Relaxed structures: Al(111) on Al2O3(11−20) (corundum structure)

The metal film is strained to fit the substrate, and the learned potential PET-MAD placed it. DFT then relaxed the substrate's upper half and the film's two nearest planes, with the rest of the film rigid.

The substrate's slab alone (48 Al and 72 O atoms), relaxed in r2SCAN+rVV10:
120
Lattice="0.5206 5.094 0 -20.9575 0 0 0 0 28.6718" pbc="T T F"
O -15.199 5.091 5.5
O -8.213 5.091 5.5
O -1.227 5.091 5.5
O -17.975 1.808 5.753
O -10.989 1.808 5.753
O -4.003 1.808 5.753
O -19.927 3.285 5.753
O -12.941 3.285 5.753
O -5.955 3.285 5.753
Al -16.364 1.327 6.387
Al -9.378 1.327 6.387
Al -2.392 1.327 6.387
Al -14.554 3.762 6.388
Al -7.568 3.762 6.388
Al -0.582 3.762 6.388
Al -19.713 1.606 6.475
Al -12.727 1.606 6.475
Al -5.741 1.606 6.475
Al -18.189 3.486 6.476
Al -11.204 3.486 6.476
Al -4.218 3.486 6.476
O -14.489 1.777 7.043
O -7.503 1.777 7.043
O -0.517 1.777 7.043
O -16.429 3.316 7.046
O -9.443 3.316 7.046
O -2.457 3.316 7.046
O -19.211 0 7.277
O -12.226 0 7.277
O -5.24 0 7.277
O -18.952 2.546 7.971
O -11.966 2.546 7.971
O -4.98 2.546 7.971
O -16.715 0.761 8.097
O -9.729 0.761 8.097
O -2.744 0.761 8.097
O -14.201 4.333 8.097
O -7.215 4.333 8.097
O -0.229 4.333 8.097
Al -18.378 1.021 8.821
Al -11.392 1.021 8.821
Al -4.406 1.021 8.821
Al -14.911 1.064 8.76
Al -7.925 1.064 8.76
Al -0.939 1.064 8.76
Al -16.006 4.03 8.76
Al -9.02 4.03 8.76
Al -2.034 4.03 8.76
Al -19.524 4.073 8.82
Al -12.538 4.073 8.82
Al -5.553 4.073 8.82
O -20.202 0.78 9.521
O -13.216 0.78 9.521
O -6.23 0.78 9.521
O -17.7 4.314 9.521
O -10.714 4.314 9.521
O -3.728 4.314 9.521
O -15.458 2.547 9.713
O -8.472 2.547 9.713
O -1.486 2.547 9.713
O -15.718 0 10.282
O -8.732 0 10.282
O -1.747 0 10.282
O -17.961 1.76 10.479
O -10.975 1.76 10.479
O -3.99 1.76 10.479
O -19.941 3.334 10.479
O -12.955 3.334 10.479
O -5.969 3.334 10.479
Al -19.785 1.524 11.158
Al -16.265 1.482 11.224
Al -12.799 1.524 11.158
Al -9.279 1.482 11.224
Al -5.813 1.524 11.158
Al -2.293 1.482 11.224
Al -18.117 3.57 11.157
Al -14.652 3.611 11.224
Al -11.131 3.57 11.157
Al -7.666 3.611 11.224
Al -4.145 3.57 11.157
Al -0.68 3.611 11.224
O -14.462 1.785 11.88
O -7.476 1.785 11.88
O -0.491 1.785 11.88
O -16.454 3.308 11.88
O -9.468 3.308 11.88
O -2.482 3.308 11.88
O -19.211 0 12.009
O -12.226 0 12.009
O -5.24 0 12.009
O -18.951 2.546 12.713
O -11.965 2.546 12.713
O -4.979 2.546 12.713
O -16.688 0.769 12.938
O -9.702 0.769 12.938
O -2.716 0.769 12.938
O -14.229 4.324 12.94
O -7.243 4.324 12.94
O -0.257 4.324 12.94
Al -18.449 0.941 13.506
Al -11.463 0.941 13.506
Al -4.478 0.941 13.506
Al -19.452 4.152 13.507
Al -12.466 4.152 13.507
Al -5.481 4.152 13.507
Al -14.813 1.214 13.594
Al -7.828 1.214 13.594
Al -0.842 1.214 13.594
Al -16.102 3.877 13.595
Al -9.116 3.877 13.595
Al -2.13 3.877 13.595
O -20.188 0.735 14.23
O -13.203 0.735 14.23
O -6.217 0.734 14.23
O -17.713 4.358 14.23
O -10.727 4.358 14.23
O -3.741 4.358 14.23
O -15.458 2.545 14.48
O -8.472 2.545 14.48
O -1.486 2.545 14.48

The strained film alone (60 Al atoms), relaxed in r2SCAN+rVV10:
60
Lattice="0.5206 5.094 0 -20.9575 0 0 0 0 28.6718" pbc="T T F"
Al -13.486 0.139 16.685
Al -16.245 0.479 16.685
Al -19.005 0.819 16.685
Al -0.807 1.158 16.685
Al -3.567 1.498 16.685
Al -6.326 1.837 16.685
Al -9.086 2.177 16.685
Al -11.846 2.517 16.685
Al -14.605 2.856 16.685
Al -17.365 3.196 16.685
Al -20.124 3.535 16.685
Al -1.927 3.875 16.685
Al -4.686 4.215 16.685
Al -7.446 4.554 16.685
Al -10.205 4.894 16.685
Al -20.502 0.063 18.981
Al -2.304 0.403 18.981
Al -5.064 0.742 18.981
Al -7.823 1.082 18.981
Al -10.583 1.421 18.981
Al -13.343 1.761 18.981
Al -16.102 2.101 18.981
Al -18.862 2.44 18.981
Al -0.664 2.78 18.981
Al -3.424 3.119 18.981
Al -6.183 3.459 18.981
Al -8.943 3.799 18.981
Al -11.702 4.138 18.981
Al -14.462 4.478 18.981
Al -17.222 4.817 18.981
Al -6.548 0.068 21.227
Al -9.307 0.407 21.227
Al -12.067 0.747 21.227
Al -14.827 1.086 21.227
Al -17.586 1.426 21.227
Al -20.346 1.766 21.227
Al -2.148 2.105 21.227
Al -4.908 2.445 21.227
Al -7.667 2.784 21.227
Al -10.427 3.124 21.227
Al -13.186 3.464 21.227
Al -15.946 3.803 21.227
Al -18.706 4.143 21.227
Al -0.508 4.482 21.227
Al -3.267 4.822 21.227
Al -13.533 0.068 23.53
Al -16.293 0.407 23.53
Al -19.053 0.747 23.53
Al -0.855 1.086 23.53
Al -3.614 1.426 23.53
Al -6.374 1.766 23.53
Al -9.134 2.105 23.53
Al -11.893 2.445 23.53
Al -14.653 2.784 23.53
Al -17.413 3.124 23.53
Al -20.172 3.464 23.53
Al -1.974 3.803 23.53
Al -4.734 4.143 23.53
Al -7.494 4.482 23.53
Al -10.253 4.822 23.53
